Relaxed structures from a DFT study of these cases:
- bis(ethylcyclopentadienyl)ruthenium adsorbed on a full inhibitor layer of butylamine (bound by BuNH2 → C4H10N* + ½ H2; 2.5 per nm²) on bare Ru(0001)
- the reaction Ru(EtCp)2 → C14H17Ru* + H* (by C-H scission; Ru(EtCp)2 = bis(ethylcyclopentadienyl)ruthenium) at a full inhibitor layer of butylamine (bound by BuNH2 → C4H10N* + ½ H2; 2.5 per nm²) on bare Ru(0001)
- the reaction [C4H9N]H* + Ru(EtCp)2 → [C4H9N]Ru(EtCp)* + EtCpH (Ru(EtCp)2 = bis(ethylcyclopentadienyl)ruthenium) at a full inhibitor layer of butylamine (bound by BuNH2 → C4H10N* + ½ H2; 2.5 per nm²) on bare Ru(0001)
- bis(ethylcyclopentadienyl)ruthenium adsorbed on a full inhibitor layer of butylamine (bound by BuNH2 → C4H10N* + ½ H2; 2.5 per nm²), less one molecule per cell, on bare Ru(0001)
- the reaction Ru(EtCp)2 → C14H17Ru* + H* (by C-H scission; Ru(EtCp)2 = bis(ethylcyclopentadienyl)ruthenium) at a full inhibitor layer of butylamine (bound by BuNH2 → C4H10N* + ½ H2; 2.5 per nm²), less one molecule per cell, on bare Ru(0001)

They can include metastable forms and reference structures, such as a clean host or a free molecule. Learned potentials proposed many of the starting structures, and made any amorphous part.

A slab (C30H58N4Ru101), relaxed in r2SCAN+rVV10 with the first 50 atoms held:
193
Lattice="13.485 0 0 -6.7425 11.6784 0 0 0 30" pbc="T T F"
Ru 0 1.557 6
Ru 2.697 1.557 6
Ru 5.394 1.557 6
Ru 8.091 1.557 6
Ru 10.788 1.557 6
Ru -1.349 3.893 6
Ru 1.348 3.893 6
Ru 4.045 3.893 6
Ru 6.742 3.893 6
Ru 9.439 3.893 6
Ru -2.697 6.229 6
Ru 0 6.229 6
Ru 2.697 6.229 6
Ru 5.394 6.229 6
Ru 8.091 6.229 6
Ru -4.046 8.564 6
Ru -1.349 8.564 6
Ru 1.348 8.564 6
Ru 4.045 8.564 6
Ru 6.742 8.564 6
Ru -5.394 10.9 6
Ru -2.697 10.9 6
Ru 0 10.9 6
Ru 2.697 10.9 6
Ru 5.394 10.9 6
Ru 1.348 0.779 8.126
Ru 4.045 0.779 8.126
Ru 6.742 0.779 8.126
Ru 9.439 0.779 8.126
Ru 12.136 0.779 8.126
Ru 0 3.114 8.126
Ru 2.697 3.114 8.126
Ru 5.394 3.114 8.126
Ru 8.091 3.114 8.126
Ru 10.788 3.114 8.126
Ru -1.349 5.45 8.126
Ru 1.348 5.45 8.126
Ru 4.045 5.45 8.126
Ru 6.742 5.45 8.126
Ru 9.439 5.45 8.126
Ru -2.697 7.786 8.126
Ru 0 7.786 8.126
Ru 2.697 7.786 8.126
Ru 5.394 7.786 8.126
Ru 8.091 7.786 8.126
Ru -4.046 10.121 8.126
Ru -1.349 10.121 8.126
Ru 1.348 10.121 8.126
Ru 4.045 10.121 8.126
Ru 6.742 10.121 8.126
Ru 10.788 1.557 10.24
Ru -1.346 3.892 10.238
Ru 6.747 3.899 10.233
Ru 5.394 6.231 10.244
Ru 8.088 6.221 10.25
Ru 1.357 8.56 10.236
Ru 4.045 8.564 10.245
Ru -5.396 10.904 10.25
Ru -2.694 10.901 10.236
Ru 2.695 10.903 10.239
Ru 5.395 10.916 10.249
Ru -0.006 1.556 10.255
Ru 2.701 1.556 10.261
Ru 5.394 1.551 10.26
Ru 8.091 1.56 10.264
Ru 1.342 3.884 10.251
Ru 4.042 3.897 10.251
Ru 9.434 3.897 10.258
Ru -2.692 6.225 10.258
Ru 0.003 6.225 10.255
Ru 2.695 6.237 10.253
Ru -4.047 8.559 10.25
Ru -1.352 8.571 10.253
Ru 6.745 8.56 10.26
Ru -0.013 10.899 10.259
Ru 1.346 0.782 12.344
Ru 4.041 0.802 12.294
Ru 6.75 0.771 12.349
Ru 9.448 0.782 12.289
Ru -0.019 3.135 12.296
Ru 2.722 3.101 12.286
Ru 5.363 3.126 12.286
Ru 8.105 3.104 12.286
Ru 10.803 3.114 12.292
Ru -1.337 5.444 12.296
Ru 4.061 5.425 12.282
Ru -2.673 7.787 12.288
Ru -0.02 7.781 12.276
Ru 5.399 7.8 12.285
Ru 8.08 7.806 12.293
Ru -4.047 10.095 12.291
Ru 1.376 10.121 12.272
Ru 4.041 10.117 12.283
Ru 6.741 10.082 12.281
Ru 12.117 0.778 12.37
Ru 1.362 5.432 12.351
Ru 6.743 5.441 12.38
Ru 9.456 5.461 12.353
Ru 2.702 7.803 12.369
Ru -1.364 10.119 12.379
C 12.219 0.512 14.52
N 6.754 0.637 14.526
N 1.188 0.709 14.523
C 6.884 5.425 14.548
N 1.555 5.474 14.522
N 9.342 5.624 14.526
C 2.461 7.758 14.526
C -1.145 10.144 14.542
H 1.397 8.036 14.639
H -3.998 9.913 14.58
H 5.651 11.106 14.642
H 10.815 2.917 14.707
H 8.035 7.252 14.651
H 5.263 8.214 14.721
H -0.131 9.722 14.681
H 7.641 0.198 14.766
H 10.077 0.466 14.766
H 7.68 3.417 14.76
H 5.925 3.532 14.799
H 1.694 4.513 14.823
H 3.569 5.91 14.823
H -3.343 6.168 14.841
H -5.426 11.413 14.784
H 4.72 0.424 14.882
H 1.998 1.218 14.871
H 6.778 1.582 14.897
H -0.105 2.295 14.917
H 9.465 4.689 14.908
H 0.645 5.756 14.873
H 5.99 5.96 14.885
H -2.13 8.265 14.913
H 3.231 9.74 14.882
C 8.083 6.216 15.028
C -0.065 1.214 15.115
C 2.595 6.356 15.08
C -1.102 11.547 15.113
C 6.843 4.025 15.162
C 10.953 0.842 15.321
C 3.258 8.757 15.372
C -2.087 9.266 15.371
H -1.285 5.216 15.45
C 10.757 2.317 15.633
C -3.496 9.796 15.559
C 4.702 8.372 15.657
H 9.777 2.496 16.089
H 8.133 6.29 16.13
H -4.109 9.101 16.14
H -3.506 10.764 16.068
H -0.031 1.077 16.213
H 2.513 6.359 16.183
H 4.773 7.454 16.247
H 5.22 9.163 16.207
H -0.995 11.527 16.215
H 10.963 0.285 16.274
H 11.524 2.698 16.313
H 2.747 8.891 16.343
C -1.317 5.652 16.444
H 0.243 7.273 16.384
H -1.651 9.115 16.371
H 1.306 2.831 16.715
C 6.866 3.97 16.693
C -0.506 6.724 16.937
H 6.72 2.95 17.059
H 7.813 4.331 17.103
H 6.068 4.591 17.11
H 10.549 4.47 17.439
C -2.204 5.261 17.496
C 1.192 3.275 17.692
H 2.763 4.862 17.694
Ru -0.143 4.949 18.145
C 1.965 4.355 18.213
C -0.897 6.984 18.285
H -0.47 2.082 18.609
C -1.95 6.081 18.641
C 0.255 2.878 18.695
H -0.48 7.743 18.931
H 2.096 7.307 19.061
H 3.648 6.485 19.21
H 9.337 4.512 19.507
C 1.513 4.643 19.54
C 0.456 3.72 19.833
C 2.774 6.824 19.769
C -2.693 6.064 19.94
H -3.446 6.862 19.92
H 10.833 3.919 20.229
C 10.11 4.737 20.244
C 2.082 5.664 20.474
H 3.114 7.571 20.487
H -1.998 6.323 20.745
H -0.091 3.673 20.763
H 2.797 5.168 21.143
H 1.279 6.04 21.115
H 9.632 4.76 21.224

A slab (C30H58N4Ru101), relaxed in r2SCAN+rVV10 with the first 50 atoms held:
193
Lattice="13.485 0 0 -6.7425 11.6784 0 0 0 30" pbc="T T F"
Ru 0 1.557 6
Ru 2.697 1.557 6
Ru 5.394 1.557 6
Ru 8.091 1.557 6
Ru 10.788 1.557 6
Ru -1.349 3.893 6
Ru 1.348 3.893 6
Ru 4.045 3.893 6
Ru 6.742 3.893 6
Ru 9.439 3.893 6
Ru -2.697 6.229 6
Ru 0 6.229 6
Ru 2.697 6.229 6
Ru 5.394 6.229 6
Ru 8.091 6.229 6
Ru -4.046 8.564 6
Ru -1.349 8.564 6
Ru 1.348 8.564 6
Ru 4.045 8.564 6
Ru 6.742 8.564 6
Ru -5.394 10.9 6
Ru -2.697 10.9 6
Ru 0 10.9 6
Ru 2.697 10.9 6
Ru 5.394 10.9 6
Ru 1.348 0.779 8.126
Ru 4.045 0.779 8.126
Ru 6.742 0.779 8.126
Ru 9.439 0.779 8.126
Ru 12.136 0.779 8.126
Ru 0 3.114 8.126
Ru 2.697 3.114 8.126
Ru 5.394 3.114 8.126
Ru 8.091 3.114 8.126
Ru 10.788 3.114 8.126
Ru -1.349 5.45 8.126
Ru 1.348 5.45 8.126
Ru 4.045 5.45 8.126
Ru 6.742 5.45 8.126
Ru 9.439 5.45 8.126
Ru -2.697 7.786 8.126
Ru 0 7.786 8.126
Ru 2.697 7.786 8.126
Ru 5.394 7.786 8.126
Ru 8.091 7.786 8.126
Ru -4.046 10.121 8.126
Ru -1.349 10.121 8.126
Ru 1.348 10.121 8.126
Ru 4.045 10.121 8.126
Ru 6.742 10.121 8.126
Ru 10.787 1.553 10.241
Ru -1.345 3.891 10.238
Ru 1.344 3.882 10.25
Ru 6.747 3.902 10.231
Ru 5.397 6.23 10.244
Ru 8.089 6.22 10.25
Ru -4.049 8.564 10.247
Ru 1.355 8.557 10.244
Ru -5.393 10.901 10.248
Ru -2.701 10.902 10.219
Ru -0.006 1.555 10.255
Ru 2.702 1.556 10.255
Ru 5.391 1.551 10.257
Ru 8.092 1.557 10.263
Ru 4.044 3.897 10.252
Ru 9.437 3.895 10.255
Ru -2.689 6.223 10.254
Ru 0.003 6.22 10.256
Ru 2.694 6.24 10.254
Ru -1.357 8.573 10.254
Ru 4.042 8.565 10.25
Ru 6.746 8.557 10.264
Ru -0.015 10.902 10.257
Ru 2.695 10.897 10.256
Ru 5.393 10.915 10.253
Ru 1.359 0.777 12.337
Ru 4.042 0.783 12.292
Ru 6.741 0.801 12.341
Ru 9.459 0.792 12.29
Ru -0.02 3.133 12.296
Ru 2.73 3.093 12.283
Ru 5.364 3.125 12.284
Ru 8.113 3.103 12.281
Ru 10.804 3.103 12.292
Ru -1.334 5.433 12.297
Ru 1.37 5.424 12.349
Ru 4.063 5.424 12.28
Ru 9.466 5.456 12.346
Ru -2.694 7.797 12.281
Ru -0.036 7.752 12.271
Ru 5.407 7.796 12.287
Ru 8.093 7.811 12.295
Ru -4.027 10.099 12.288
Ru 1.331 10.128 12.31
Ru 4.055 10.111 12.29
Ru 6.749 10.085 12.283
Ru 12.129 0.775 12.38
Ru 6.755 5.439 12.385
Ru 2.721 7.79 12.37
Ru -1.32 10.104 12.368
C -0.443 10.007 14.342
H 0.699 9.967 14.27
C 12.283 0.439 14.522
N 1.252 0.679 14.515
N 6.799 0.725 14.521
N 1.606 5.483 14.515
N 9.39 5.574 14.521
C 2.628 7.701 14.538
C 6.929 5.395 14.552
H 5.74 11.032 14.608
H 7.788 0.639 14.746
H 7.68 3.364 14.744
H 3.662 5.779 14.707
H 8.099 7.207 14.702
H -0.558 7.863 14.673
H 1.587 7.998 14.711
H 5.458 8.088 14.653
H -5.326 11.378 14.742
H 10.149 0.331 14.781
H 10.868 2.807 14.815
H 5.927 3.529 14.767
H 1.671 4.513 14.808
H -3.284 6.097 14.844
H -2.918 8.665 14.765
H 2.051 1.207 14.856
H 6.484 1.618 14.883
H 9.507 4.625 14.868
H 0.726 5.851 14.866
H 6.043 5.937 14.893
H 3.463 9.657 14.861
H -0.063 2.226 14.971
C 8.139 6.162 15.049
C 2.733 6.276 15.04
C -0.005 1.141 15.132
C 6.857 3.99 15.146
C -0.698 11.293 15.118
H -1.759 11.56 15.079
C -0.799 8.798 15.212
C 11.017 0.712 15.344
C 3.481 8.674 15.355
C 4.92 8.259 15.601
C -2.257 8.723 15.643
C 10.785 2.17 15.711
H -0.941 4.639 15.808
H 9.787 2.315 16.139
H 2.738 6.227 16.148
H -0.163 8.802 16.112
H 5.473 9.038 16.134
H 0.041 0.967 16.223
H 8.195 6.2 16.152
H 4.986 7.34 16.19
H -2.558 9.609 16.209
H -0.413 11.176 16.18
H 11.047 0.121 16.276
H -2.427 7.85 16.278
H 3.001 8.833 16.338
H 11.515 2.527 16.444
H 3.426 3.238 16.446
H 1.651 3.309 16.472
C 6.863 3.912 16.676
C -1.129 5.238 16.69
H 0.71 6.522 16.905
H 6.685 2.891 17.027
C 2.536 2.997 17.033
H 2.488 1.909 17.138
H 7.819 4.235 17.096
H 6.084 4.553 17.098
H 10.339 4.513 17.337
C -0.268 6.23 17.259
C -2.314 5.183 17.494
H 0.173 1.91 18.093
H 2.812 4.735 18.285
C 2.559 3.676 18.397
C -0.926 6.781 18.401
C -2.196 6.139 18.554
Ru -0.582 4.664 18.721
C 0.203 2.632 18.895
H 3.36 3.237 19.005
H -0.533 7.554 19.047
C 1.263 3.563 19.143
H 8.813 4.905 19.162
H -3.868 7.274 19.184
C -3.229 6.476 19.583
H 11.738 2.28 19.937
C -0.819 2.828 19.873
C 9.387 5.298 20.004
C 0.88 4.337 20.287
H 10.005 4.487 20.393
H -2.724 6.898 20.456
C -0.399 3.883 20.74
H 1.462 5.135 20.725
H 8.675 5.595 20.775
H -0.952 4.276 21.58

A slab (C16H40N4Ru100), relaxed in r2SCAN+rVV10 with the first 50 atoms held:
160
Lattice="13.485 0 0 -6.7425 11.6784 0 0 0 25" pbc="T T F"
Ru 0 1.557 6
Ru 2.697 1.557 6
Ru 5.394 1.557 6
Ru 8.091 1.557 6
Ru 10.788 1.557 6
Ru -1.349 3.893 6
Ru 1.348 3.893 6
Ru 4.045 3.893 6
Ru 6.742 3.893 6
Ru 9.439 3.893 6
Ru -2.697 6.229 6
Ru 0 6.229 6
Ru 2.697 6.229 6
Ru 5.394 6.229 6
Ru 8.091 6.229 6
Ru -4.046 8.564 6
Ru -1.349 8.564 6
Ru 1.348 8.564 6
Ru 4.045 8.564 6
Ru 6.742 8.564 6
Ru -5.394 10.9 6
Ru -2.697 10.9 6
Ru 0 10.9 6
Ru 2.697 10.9 6
Ru 5.394 10.9 6
Ru 1.348 0.779 8.126
Ru 4.045 0.779 8.126
Ru 6.742 0.779 8.126
Ru 9.439 0.779 8.126
Ru 12.136 0.779 8.126
Ru 0 3.114 8.126
Ru 2.697 3.114 8.126
Ru 5.394 3.114 8.126
Ru 8.091 3.114 8.126
Ru 10.788 3.114 8.126
Ru -1.349 5.45 8.126
Ru 1.348 5.45 8.126
Ru 4.045 5.45 8.126
Ru 6.742 5.45 8.126
Ru 9.439 5.45 8.126
Ru -2.697 7.786 8.126
Ru 0 7.786 8.126
Ru 2.697 7.786 8.126
Ru 5.394 7.786 8.126
Ru 8.091 7.786 8.126
Ru -4.046 10.121 8.126
Ru -1.349 10.121 8.126
Ru 1.348 10.121 8.126
Ru 4.045 10.121 8.126
Ru 6.742 10.121 8.126
Ru 10.788 1.553 10.242
Ru -1.346 3.891 10.237
Ru 6.747 3.901 10.23
Ru 5.396 6.231 10.243
Ru 8.088 6.22 10.248
Ru -4.049 8.565 10.247
Ru 1.356 8.557 10.243
Ru 4.043 8.565 10.25
Ru -5.393 10.901 10.247
Ru -2.7 10.901 10.219
Ru -0.006 1.554 10.255
Ru 2.702 1.556 10.254
Ru 5.391 1.551 10.257
Ru 8.091 1.556 10.263
Ru 1.344 3.884 10.253
Ru 4.044 3.897 10.252
Ru 9.437 3.895 10.255
Ru -2.69 6.223 10.253
Ru 0.004 6.219 10.257
Ru 2.693 6.238 10.255
Ru -1.358 8.574 10.254
Ru 6.746 8.558 10.263
Ru -0.016 10.902 10.258
Ru 2.696 10.898 10.256
Ru 5.393 10.915 10.254
Ru 1.36 0.774 12.336
Ru 4.042 0.783 12.292
Ru 6.739 0.8 12.343
Ru 9.46 0.791 12.29
Ru -0.02 3.135 12.294
Ru 2.731 3.094 12.284
Ru 5.364 3.125 12.284
Ru 8.11 3.104 12.281
Ru 10.802 3.108 12.291
Ru -1.335 5.436 12.295
Ru 4.061 5.425 12.281
Ru 9.462 5.459 12.343
Ru -2.694 7.798 12.281
Ru -0.035 7.751 12.27
Ru 5.407 7.798 12.286
Ru 8.094 7.813 12.293
Ru -4.026 10.1 12.289
Ru 1.333 10.129 12.308
Ru 4.056 10.114 12.292
Ru 6.752 10.086 12.283
Ru 12.13 0.781 12.382
Ru 1.368 5.426 12.358
Ru 6.752 5.439 12.38
Ru 2.723 7.79 12.367
Ru -1.319 10.1 12.374
C -0.416 9.989 14.341
H 0.726 9.964 14.262
C 12.282 0.526 14.537
N 1.252 0.697 14.515
N 6.8 0.713 14.524
C 6.919 5.39 14.544
N 1.591 5.501 14.54
N 9.374 5.595 14.521
C 2.634 7.722 14.531
H -0.514 7.843 14.642
H 5.47 8.078 14.63
H 7.792 0.642 14.744
H 10.874 2.92 14.701
H 7.699 3.369 14.717
H 8.065 7.218 14.68
H 1.6 8.04 14.699
H 5.711 11.12 14.66
H 10.149 0.458 14.816
H 2.073 1.196 14.847
H 5.946 3.512 14.768
H 1.669 4.531 14.832
H 3.644 5.798 14.76
H -3.306 6.143 14.813
H -2.871 8.614 14.813
H 3.496 9.674 14.821
H -5.368 11.394 14.758
H 6.474 1.601 14.892
H -0.014 2.3 14.903
H 9.508 4.656 14.887
H 0.707 5.854 14.898
H 6.024 5.915 14.889
C 8.116 6.177 15.038
C 0.013 1.222 15.119
C 6.874 3.983 15.134
C 2.715 6.307 15.066
C -0.676 11.268 15.127
H -1.74 11.521 15.105
C -0.743 8.766 15.207
C 3.503 8.697 15.331
C 11.026 0.859 15.352
C 10.808 2.338 15.636
C 4.938 8.27 15.578
C -2.189 8.674 15.673
H 9.823 2.514 16.079
H 8.163 6.227 16.14
H -0.081 8.758 16.089
H 5.502 9.052 16.095
H 0.059 1.1 16.218
H 2.692 6.29 16.172
H 4.996 7.359 16.18
H -0.372 11.151 16.184
H 11.057 0.322 16.315
H 11.562 2.741 16.318
H -2.336 7.794 16.308
H 3.029 8.878 16.312
H -2.485 9.55 16.256
C 6.905 3.901 16.664
H 6.745 2.876 17.012
H 7.859 4.236 17.076
H 6.119 4.526 17.096

A slab (C16H40N4Ru100), relaxed in r2SCAN+rVV10 with the first 50 atoms held:
160
Lattice="13.485 0 0 -6.7425 11.6784 0 0 0 25" pbc="T T F"
Ru 0 1.557 6
Ru 2.697 1.557 6
Ru 5.394 1.557 6
Ru 8.091 1.557 6
Ru 10.788 1.557 6
Ru -1.349 3.893 6
Ru 1.348 3.893 6
Ru 4.045 3.893 6
Ru 6.742 3.893 6
Ru 9.439 3.893 6
Ru -2.697 6.229 6
Ru 0 6.229 6
Ru 2.697 6.229 6
Ru 5.394 6.229 6
Ru 8.091 6.229 6
Ru -4.046 8.564 6
Ru -1.349 8.564 6
Ru 1.348 8.564 6
Ru 4.045 8.564 6
Ru 6.742 8.564 6
Ru -5.394 10.9 6
Ru -2.697 10.9 6
Ru 0 10.9 6
Ru 2.697 10.9 6
Ru 5.394 10.9 6
Ru 1.348 0.779 8.126
Ru 4.045 0.779 8.126
Ru 6.742 0.779 8.126
Ru 9.439 0.779 8.126
Ru 12.136 0.779 8.126
Ru 0 3.114 8.126
Ru 2.697 3.114 8.126
Ru 5.394 3.114 8.126
Ru 8.091 3.114 8.126
Ru 10.788 3.114 8.126
Ru -1.349 5.45 8.126
Ru 1.348 5.45 8.126
Ru 4.045 5.45 8.126
Ru 6.742 5.45 8.126
Ru 9.439 5.45 8.126
Ru -2.697 7.786 8.126
Ru 0 7.786 8.126
Ru 2.697 7.786 8.126
Ru 5.394 7.786 8.126
Ru 8.091 7.786 8.126
Ru -4.046 10.121 8.126
Ru -1.349 10.121 8.126
Ru 1.348 10.121 8.126
Ru 4.045 10.121 8.126
Ru 6.742 10.121 8.126
Ru 2.708 1.557 10.249
Ru 10.785 1.561 10.228
Ru -1.351 3.894 10.229
Ru 1.347 3.874 10.234
Ru 4.043 3.899 10.243
Ru 6.747 3.901 10.231
Ru 5.394 6.237 10.249
Ru 1.363 8.559 10.248
Ru 4.05 8.562 10.242
Ru -2.696 10.896 10.234
Ru 2.696 10.903 10.246
Ru -0.01 1.55 10.251
Ru 5.399 1.552 10.256
Ru 8.09 1.561 10.258
Ru 9.433 3.894 10.253
Ru -2.695 6.227 10.254
Ru -0.001 6.226 10.25
Ru 2.699 6.238 10.261
Ru 8.083 6.224 10.251
Ru -4.046 8.56 10.256
Ru -1.349 8.564 10.27
Ru 6.742 8.563 10.276
Ru -5.396 10.898 10.254
Ru -0.011 10.895 10.261
Ru 5.392 10.914 10.251
Ru 1.384 0.8 12.311
Ru 4.056 0.801 12.283
Ru 6.753 0.776 12.35
Ru 9.453 0.795 12.284
Ru -0.04 3.112 12.276
Ru 2.736 3.109 12.276
Ru 5.364 3.134 12.282
Ru 8.11 3.103 12.282
Ru 10.818 3.103 12.291
Ru -1.364 5.432 12.28
Ru 1.339 5.386 12.302
Ru 4.055 5.435 12.291
Ru 9.443 5.453 12.346
Ru -2.692 7.779 12.294
Ru 0.014 7.779 12.313
Ru 5.364 7.786 12.297
Ru 8.09 7.798 12.298
Ru -4.038 10.089 12.29
Ru 1.383 10.141 12.279
Ru 4.019 10.101 12.292
Ru 6.715 10.114 12.333
Ru 12.148 0.747 12.366
Ru 6.732 5.449 12.376
Ru 2.664 7.777 12.413
Ru -1.375 10.123 12.381
H 0.636 7.777 14.304
H 6.402 10.722 14.303
C 12.602 0.049 14.357
C 1.769 7.679 14.408
N 6.699 0.687 14.53
N 1.432 0.825 14.485
N 1.18 5.292 14.455
C 6.826 5.504 14.547
N 9.3 5.57 14.526
C -1.144 10.171 14.539
H 8.079 7.262 14.647
H 0.186 5.385 14.658
H -3.981 9.793 14.673
H -0.111 9.814 14.661
H 4.032 10.677 14.743
H 7.591 0.286 14.814
H 10.092 1.405 14.753
H 2.06 1.573 14.767
H 5.777 3.649 14.764
H 1.467 4.364 14.75
H -3.353 6.062 14.842
H 5.966 6.122 14.842
H -4.883 11.627 14.771
H 4.662 0.438 14.852
H 6.68 1.643 14.873
H 7.518 3.49 14.927
H 9.37 4.616 14.873
H -2.032 8.246 14.906
H 2.172 9.757 14.909
H -0.211 2.002 14.995
C 8.07 6.224 15.026
C 0.097 0.954 15.088
H 3.007 6.04 15.078
C 1.956 6.342 15.114
C -1.152 11.579 15.102
C 6.664 4.134 15.207
C 4.66 11.423 15.247
H 4.31 8.451 15.32
C 2.164 8.779 15.407
C -2.013 9.237 15.386
C 10.538 0.933 15.64
C -3.44 9.699 15.632
H 8.119 6.297 16.126
C 3.515 8.525 16.07
H 0.144 0.703 16.163
H 11.114 1.706 16.157
H 1.658 6.412 16.175
H 1.398 8.837 16.198
H -4 8.978 16.233
H -3.469 10.661 16.154
H 5.027 10.941 16.166
H -1.065 11.569 16.206
H 9.733 0.616 16.313
H -1.529 9.091 16.367
H 3.51 7.6 16.648
C 6.502 4.153 16.729
H 3.763 9.332 16.759
H 5.659 4.789 17.013
H 6.31 3.15 17.121
H 7.391 4.535 17.235

A slab (C30H58N4Ru101), relaxed in r2SCAN+rVV10 with the first 50 atoms held:
193
Lattice="13.485 0 0 -6.7425 11.6784 0 0 0 30" pbc="T T F"
Ru 0 1.557 6
Ru 2.697 1.557 6
Ru 5.394 1.557 6
Ru 8.091 1.557 6
Ru 10.788 1.557 6
Ru -1.349 3.893 6
Ru 1.348 3.893 6
Ru 4.045 3.893 6
Ru 6.742 3.893 6
Ru 9.439 3.893 6
Ru -2.697 6.229 6
Ru 0 6.229 6
Ru 2.697 6.229 6
Ru 5.394 6.229 6
Ru 8.091 6.229 6
Ru -4.046 8.564 6
Ru -1.349 8.564 6
Ru 1.348 8.564 6
Ru 4.045 8.564 6
Ru 6.742 8.564 6
Ru -5.394 10.9 6
Ru -2.697 10.9 6
Ru 0 10.9 6
Ru 2.697 10.9 6
Ru 5.394 10.9 6
Ru 1.348 0.779 8.126
Ru 4.045 0.779 8.126
Ru 6.742 0.779 8.126
Ru 9.439 0.779 8.126
Ru 12.136 0.779 8.126
Ru 0 3.114 8.126
Ru 2.697 3.114 8.126
Ru 5.394 3.114 8.126
Ru 8.091 3.114 8.126
Ru 10.788 3.114 8.126
Ru -1.349 5.45 8.126
Ru 1.348 5.45 8.126
Ru 4.045 5.45 8.126
Ru 6.742 5.45 8.126
Ru 9.439 5.45 8.126
Ru -2.697 7.786 8.126
Ru 0 7.786 8.126
Ru 2.697 7.786 8.126
Ru 5.394 7.786 8.126
Ru 8.091 7.786 8.126
Ru -4.046 10.121 8.126
Ru -1.349 10.121 8.126
Ru 1.348 10.121 8.126
Ru 4.045 10.121 8.126
Ru 6.742 10.121 8.126
Ru -0.006 1.551 10.227
Ru 2.713 1.556 10.237
Ru 10.787 1.568 10.237
Ru -1.347 3.901 10.247
Ru 1.339 3.889 10.236
Ru 4.053 3.899 10.238
Ru 6.749 3.898 10.224
Ru 2.69 6.248 10.248
Ru 5.395 6.242 10.244
Ru 8.087 6.224 10.246
Ru 1.351 8.559 10.249
Ru -5.394 10.897 10.249
Ru -2.693 10.894 10.234
Ru 2.691 10.905 10.246
Ru 5.394 10.915 10.241
Ru 5.404 1.549 10.256
Ru 8.091 1.564 10.257
Ru 9.442 3.906 10.255
Ru -2.678 6.219 10.271
Ru -0.005 6.227 10.267
Ru -4.041 8.561 10.257
Ru -1.345 8.563 10.254
Ru 4.041 8.568 10.255
Ru 6.743 8.569 10.269
Ru -0.01 10.899 10.259
Ru 1.383 0.807 12.293
Ru 4.059 0.8 12.278
Ru 6.765 0.773 12.347
Ru 9.452 0.801 12.281
Ru 12.158 0.755 12.348
Ru -0.006 3.048 12.28
Ru 2.746 3.085 12.252
Ru 5.376 3.12 12.276
Ru 8.107 3.111 12.281
Ru 10.784 3.09 12.296
Ru 4.056 5.437 12.268
Ru 6.721 5.438 12.345
Ru 9.404 5.489 12.342
Ru -2.668 7.804 12.291
Ru -0.009 7.8 12.293
Ru 5.394 7.8 12.283
Ru 8.077 7.806 12.284
Ru -4.033 10.087 12.287
Ru 1.373 10.106 12.282
Ru 4.009 10.124 12.288
Ru 6.717 10.135 12.327
Ru 1.412 5.42 12.351
Ru 2.71 7.81 12.423
Ru -1.37 10.129 12.389
Ru -1.367 5.439 12.549
H 0.014 4.587 13.214
H 6.45 10.638 14.22
C 5.877 11.642 14.29
H 3.848 5.713 14.385
N 6.789 0.636 14.523
N 1.403 0.898 14.452
N 1.827 5.218 14.461
C 6.728 5.459 14.502
N 9.132 5.843 14.459
H 7.71 7.388 14.539
H 2.053 4.234 14.594
C 2.581 7.508 14.599
H -4.116 10.097 14.599
C -1.22 10.207 14.559
H 4.063 10.542 14.563
H 1.901 1.753 14.682
C -1.533 5.184 14.664
H 1.489 7.602 14.725
H -0.238 9.725 14.719
H 1.981 0.126 14.764
H 7.651 0.146 14.756
H 10.048 1.234 14.78
H 11.156 3.1 14.797
H 5.922 3.503 14.787
H 7.68 3.532 14.83
H 5.793 5.931 14.806
H -3.587 6.438 14.763
H 4.748 0.535 14.875
H 6.872 1.578 14.894
H 9.312 4.948 14.903
C 2.92 6.069 14.895
C 7.851 6.366 14.944
H -2.363 8.42 14.874
H 5.254 8.427 14.921
H 0.981 5.389 15.019
C 0.079 0.839 15.088
C 4.671 11.259 15.139
C -1.105 11.612 15.116
H -0.307 1.861 15.162
C 6.78 4.085 15.167
C -2.174 4.058 15.286
C -2.228 9.39 15.37
H 2.954 9.43 15.51
C 10.504 0.696 15.624
H -1.012 7.137 15.611
C -3.602 9.994 15.574
C -1.496 6.177 15.704
C 3.21 8.384 15.678
C 4.71 8.191 15.848
H 3.142 5.908 15.964
H 7.905 6.487 16.043
H 5.023 10.71 16.021
H 0.191 0.448 16.114
H 4.942 7.157 16.11
H -3.556 10.967 16.073
H 9.703 0.279 16.242
H 11.045 1.426 16.233
H -4.24 9.341 16.177
H -1.003 11.599 16.219
H 1.842 2.837 16.446
H -1.803 9.173 16.364
C 10.734 4.443 16.549
H 2.731 8.114 16.634
H 5.115 8.815 16.647
C 6.729 4.098 16.698
Ru -0.654 4.47 16.829
C -2.33 5.792 16.818
H 5.851 4.648 17.048
H 6.673 3.085 17.106
H 7.612 4.575 17.127
C 1.213 3.32 17.18
H 10.093 3.835 17.174
H 2.147 5.344 17.386
H -3.507 7.419 17.478
C 1.389 4.641 17.688
H -0.256 1.723 17.757
C 0.121 2.724 17.881
C -2.802 6.698 17.914
H 0.377 7.51 17.905
H -1.963 7.298 18.277
C 0.421 4.879 18.707
H 9.086 5.483 18.741
H 1.918 7.308 18.735
C -0.366 3.688 18.816
C 0.838 7.367 18.885
C 10 5.981 19.071
H -1.185 3.537 19.504
H -2.833 5.222 19.505
H 0.64 8.249 19.495
C 0.306 6.105 19.555
H -0.74 6.242 19.843
H -3.76 6.685 19.858
H 0.852 5.934 20.491
